Relaxed crystal structures

Cu3TaTe3S (R3m), relaxed in r2SCAN+rVV10:
{"group": "R3m", "cell": {"a": 8.119, "c": 10.245}, "sites": [["Ta", "3a", 0, 0, 0], ["S", "3a", 0, 0, 0.2254], ["Te", "9b", 0.8224, 0.1776, 0.9161], ["Cu", "9b", 0.839, 0.161, 0.1705]]}

Cu3TiTe3I (R3m), relaxed in r2SCAN+rVV10:
{"group": "R3m", "cell": {"a": 8.386, "c": 10.294}, "sites": [["Ti", "3a", 0, 0, 0], ["I", "3a", 0, 0, 0.2594], ["Te", "9b", 0.8294, 0.1706, 0.9158], ["Cu", "9b", 0.8267, 0.1733, 0.1642]]}

Cu3HfTe3I (R3m), relaxed in r2SCAN+rVV10:
{"group": "R3m", "cell": {"a": 8.481, "c": 10.4}, "sites": [["Hf", "3a", 0, 0, 0], ["I", "3a", 0, 0, 0.2635], ["Te", "9b", 0.8261, 0.1739, 0.9094], ["Cu", "9b", 0.823, 0.177, 0.158]]}

RbCu2NbTe4 (Ama2), relaxed in r2SCAN+rVV10:
{"group": "Ama2", "cell": {"a": 8.139, "b": 20.327, "c": 5.964}, "sites": [["Nb", "4b", 0.25, 0.1052, 0], ["Cu", "4a", 0, 0, 0.9896], ["Cu", "4b", 0.25, 0.1042, 0.4999], ["Te", "4b", 0.25, 0.9987, 0.2583], ["Te", "4b", 0.25, 0.2099, 0.2559], ["Te", "8c", 0.5126, 0.1048, 0.7439], ["Rb", "4b", 0.25, 0.8143, 0.2454]]}

CsCu2NbTe4 (C2), relaxed in r2SCAN+rVV10:
{"group": "C2", "cell": {"a": 20.757, "b": 5.988, "c": 8.201, "beta": 93.53}, "sites": [["Nb", "4c", 0.103, 0, 0.2675], ["Cu", "2a", 0, 0.9915, 0], ["Cu", "2b", 0, 0.9927, 0.5], ["Cu", "4c", 0.1023, 0.5, 0.2666], ["Te", "4c", 0.9987, 0.2578, 0.2494], ["Te", "4c", 0.2055, 0.2553, 0.2909], ["Te", "4c", 0.1018, 0.7442, 0.5271], ["Te", "4c", 0.1032, 0.7448, 0.0061], ["Cs", "4c", 0.8126, 0.2465, 0.2187]]}

Cs2Cu7Nb3Te12 (Imm2), relaxed in r2SCAN:
{"group": "Imm2", "cell": {"a": 8.356, "b": 29.801, "c": 6.01}, "sites": [["Cs", "4d", 0, 0.2042, 0], ["Cu", "2a", 0, 0, 0.2541], ["Cu", "4d", 0, 0.3585, 0.7529], ["Cu", "8e", 0.2486, 0.4287, 0.2485], ["Nb", "2a", 0, 0, 0.7505], ["Nb", "4d", 0, 0.3572, 0.2542], ["Te", "4c", 0.2583, 0, 0.4964], ["Te", "4d", 0, 0.0719, 0.0087], ["Te", "4d", 0, 0.286, 0.51], ["Te", "4d", 0, 0.4305, 0.5071], ["Te", "8e", 0.2437, 0.1423, 0.4992]]}

RbCu2TaTe4 (Pma2), relaxed in r2SCAN:
{"group": "Pma2", "cell": {"a": 15.662, "b": 5.974, "c": 5.973}, "sites": [["Ta", "2a", 0, 0, 0], ["Cu", "2a", 0, 0, 0.4993], ["Cu", "2b", 0, 0.5, -0.0002], ["Te", "4d", 0.0978, 0.2528, 0.2541], ["Te", "4d", 0.0976, 0.7466, 0.7479], ["Rb", "2c", 0.25, 0.7595, 0.2412]]}

RbCu2VTe4 (Ama2), relaxed in r2SCAN:
{"group": "Ama2", "cell": {"a": 8.158, "b": 20.401, "c": 5.921}, "sites": [["V", "4b", 0.25, 0.1029, 0], ["Cu", "4a", 0, 0, 0.9902], ["Cu", "4b", 0.25, 0.1043, 0.5004], ["Te", "4b", 0.25, 0.0011, 0.2535], ["Te", "4b", 0.25, 0.2046, 0.2387], ["Te", "8c", 0.5039, 0.1055, 0.7557], ["Rb", "4b", 0.25, 0.8135, 0.2391]]}

Cu6HfTaTe7I (R3m), relaxed in r2SCAN:
{"group": "R3m", "cell": {"a": 8.526, "c": 20.809}, "sites": [["Hf", "3a", 0, 0, 0], ["Ta", "3a", 0, 0, 0.5034], ["I", "3a", 0, 0, 0.132], ["Te", "3a", 0, 0, 0.6302], ["Te", "9b", 0.1727, 0.8273, 0.9567], ["Te", "9b", 0.1695, 0.8305, 0.4597], ["Cu", "9b", 0.1808, 0.8192, 0.0805], ["Cu", "9b", 0.1649, 0.8351, 0.5854]]}

Cu6HfTaTe7I (R3m), relaxed in r2SCAN+rVV10:
{"group": "R3m", "cell": {"a": 8.421, "c": 20.627}, "sites": [["Hf", "3a", 0, 0, 0], ["Ta", "3a", 0, 0, 0.5035], ["I", "3a", 0, 0, 0.1332], ["Te", "3a", 0, 0, 0.6315], ["Te", "9b", 0.1749, 0.8251, 0.9563], ["Te", "9b", 0.1717, 0.8283, 0.4593], ["Cu", "9b", 0.1789, 0.8211, 0.0809], ["Cu", "9b", 0.1651, 0.8349, 0.5852]]}

Cu6HfTaTe7I (Cm), relaxed in r2SCAN+rVV10:
{"group": "Cm", "cell": {"a": 8.415, "b": 8.406, "c": 11.906, "beta": 89.88}, "sites": [["Hf", "2a", 0, 0, 0], ["Ta", "2a", -0.0003, 0, 0.5016], ["I", "2a", 0.2646, 0, 0.1345], ["Te", "2a", 0.7344, 0, 0.1318], ["Te", "4b", 0.9967, 0.7378, 0.8667], ["Te", "2a", 0.2563, 0, 0.6295], ["Te", "2a", 0.7418, 0, 0.6292], ["Te", "4b", -0.0012, 0.7412, 0.3738], ["Cu", "4b", 0.2464, 0.7351, 0.9916], ["Cu", "2a", 0.9816, 0, 0.259], ["Cu", "4b", 0.2488, 0.2498, 0.5016], ["Cu", "2a", -0.0013, 0, 0.7491]]}

Cu6HfTaTe7I (R3m), relaxed in r2SCAN+rVV10:
{"group": "R3m", "cell": {"a": 8.397, "c": 20.186}, "sites": [["Hf", "3a", 0, 0, 0], ["Ta", "3a", 0, 0, 0.6029], ["I", "3a", 0, 0, 0.2313], ["Te", "3a", 0, 0, 0.7321], ["Te", "9b", 0.1691, 0.8309, 0.0575], ["Te", "9b", 0.8418, 0.1582, 0.8993], ["Cu", "9b", 0.1707, 0.8293, 0.1876], ["Cu", "9b", 0.8302, 0.1698, 0.7701]]}
